Relaxed surfaces of ZnGa2In2TeAs4 (Cm)

Miller indices refer to the conventional cell with roughly a = 13.9 Å, b = 4.2 Å, c = 10.2 Å, beta = 119.5°. A slab's termination, or an adsorbate's site, needn't be the most stable one. Unless it was free, the lattice is the bulk crystal's, which may come from another functional.

A (510) slab (20 As, 10 Ga, 10 In, 5 Te and 5 Zn atoms), relaxed in r2SCAN+rVV10 with the first 10 atoms held:
50
Lattice="10.2175 0 0 -3.3982 12.0278 0 0 0 23.0015" pbc="T T F"
As 9.413 1.145 11.383
Zn 6.992 1.159 11.358
As 2.481 3.517 11.441
Ga 0.009 3.479 11.505
In 6.657 8.3 11.488
In -0.138 10.689 11.516
Te 2.698 10.688 11.518
Ga 3.427 5.804 11.643
As 5.844 5.822 11.612
As -0.914 8.216 11.631
As 6.225 5.981 7.046
As 9.455 0.715 7.11
Te 2.787 3.34 7.144
As -0.886 8.378 7.114
As 2.427 10.447 7.057
Zn 3.966 5.644 7.681
In 6.903 0.646 7.766
In 0.045 3.048 7.776
Ga 7.031 8.121 7.846
Ga 0.176 10.429 7.86
Zn 3.46 9.635 9.127
In 6.682 4.76 9.336
In -0.162 7.176 9.332
As 5.905 9.645 9.344
Ga 6.8 11.947 9.35
Te 2.675 7.1 9.412
As -0.928 11.995 9.377
Ga 3.433 2.237 9.508
As 5.862 2.263 9.509
As -0.892 4.663 9.538
As -0.878 4.771 13.436
As 2.468 7.115 13.494
Te 6.07 2.323 13.604
Zn 6.901 4.896 13.611
Ga -0.017 7.079 13.645
In 6.657 11.912 13.64
In 3.23 2.312 13.705
As 5.867 9.426 13.715
Ga 3.443 9.374 13.781
As -0.909 11.833 13.752
Ga 0.272 10.226 15.131
Zn 7.241 8.112 15.176
Ga 7.054 0.541 15.255
In 0.05 3.193 15.27
In 3.476 5.547 15.309
As -0.65 8.105 15.771
As 2.591 10.469 15.812
As 9.297 0.883 16.008
Te 6.158 5.838 15.99
As 2.546 3.272 16.087

A (010) slab (20 As, 10 Ga, 10 In, 5 Te and 5 Zn atoms), relaxed in r2SCAN+rVV10:
50
Lattice="10.2175 0 0 3.4211 12.1218 0 0 0 22.6513" pbc="T T F"
As 9.31 2.428 6.833
Te 6.09 4.756 6.914
As 9.419 9.605 6.852
As 2.713 0.238 7.005
As 2.491 7.467 7.047
Zn 0.369 0.481 7.494
In 3.407 5.123 7.643
In 6.912 9.958 7.586
Ga 7.111 2.437 7.691
Ga 10.366 7.565 7.724
In 10.01 3.543 9.129
Zn 6.879 6.094 9.14
In 10.072 10.763 9.131
Ga 3.349 1.054 9.207
As 2.439 3.363 9.239
Ga 3.336 8.281 9.221
As 5.779 8.252 9.204
Te 12.897 10.869 9.195
As 5.845 1.162 9.306
As 9.305 6.084 9.297
As 2.572 0.033 11.326
Zn 0.132 0.101 11.326
Ga 6.838 2.153 11.326
As 9.256 2.276 11.326
Te 6.031 4.733 11.326
In 3.173 4.767 11.326
Ga 10.146 7.205 11.326
As 2.426 7.305 11.326
As 9.303 9.516 11.326
In 6.642 9.577 11.326
As 5.845 1.162 13.345
Ga 3.349 1.054 13.444
As 2.439 3.363 13.412
As 9.305 6.084 13.355
Ga 3.336 8.281 13.43
As 5.779 8.252 13.447
In 10.01 3.543 13.522
Zn 6.879 6.094 13.511
In 10.072 10.763 13.52
Te 12.897 10.869 13.456
Ga 10.366 7.565 14.928
Ga 7.111 2.437 14.961
In 3.407 5.123 15.009
In 6.912 9.958 15.066
Zn 0.369 0.481 15.157
As 2.713 0.238 15.646
As 2.491 7.467 15.604
Te 6.09 4.756 15.737
As 9.31 2.428 15.819
As 9.419 9.605 15.799

A (30-2) slab (20 As, 10 Ga, 10 In, 5 Te and 5 Zn atoms), relaxed in r2SCAN+rVV10 with the first 10 atoms held:
50
Lattice="4.1556 0 0 0 29.6443 0 0 0 22.958" pbc="T T F"
In 0 17.849 11.348
As 2.078 7.255 11.446
As 2.078 13.309 11.385
In 0 23.796 11.379
Ga 0 5.911 11.495
As 2.078 19.426 11.462
As 2.078 25.343 11.518
Zn 0 29.388 11.539
Te 2.078 1.402 11.61
Ga 0 11.965 11.596
As 2.078 1.511 7.034
As 2.078 7.802 6.978
As 2.078 13.692 7.097
As 2.078 25.122 7.075
Te 2.078 19.365 7.184
In 0 6.452 7.635
In 0 12.331 7.733
Ga 0 0.42 7.796
Ga 0 24.025 7.785
Zn 0 17.98 7.871
In 2.078 2.999 9.206
In 2.078 26.704 9.212
Zn 2.078 8.505 9.326
Ga 2.078 14.77 9.34
As 0 22.144 9.322
As 0 4.545 9.438
As 0 16.13 9.355
Ga 2.078 20.777 9.44
As 0 28.261 9.379
Te 0 10.227 9.547
As 0 4.41 13.479
As 0 10.498 13.527
As 0 28.007 13.533
In 2.078 8.893 13.555
In 2.078 14.855 13.551
As 0 16.41 13.569
Ga 2.078 26.662 13.626
Zn 2.078 20.421 13.707
Te 0 22.133 13.695
Ga 2.078 3.068 13.754
In 0 0.441 15.094
In 0 6.381 15.213
Zn 0 12.165 15.214
Ga 0 18.195 15.208
Ga 0 24.278 15.187
As 2.078 1.803 15.848
As 2.078 25.416 15.771
As 2.078 19.301 15.868
As 2.078 7.713 15.955
Te 2.078 13.463 16.023

A (001) slab (8 As, 4 Ga, 4 In, 2 Te and 2 Zn atoms), relaxed in r2SCAN+rVV10 with the first 8 atoms held:
20
Lattice="4.1556 0 0 -2.0778 6.9485 0 0 0 30.6998" pbc="T T F"
In 0 6.283 12.145
As 0 3.711 12.693
Ga 2.078 3.321 13.996
Te 2.078 0.723 14.618
As 2.078 4.471 16.122
Zn 2.078 6.892 16.082
In 0 3.687 17.495
As 0 1.152 18.18
As 0 6.207 6.846
Zn 2.078 1.316 7.881
In 2.078 5.686 8.37
As 2.078 3.17 9.327
Ga 0 2.518 10.537
As 0 0.067 10.768
Ga 2.078 0.58 19.384
As 0 5.095 19.754
In 2.078 4.457 21.199
As 2.078 1.798 21.598
Ga 0 0.824 22.485
Te 2.078 5.612 23.738
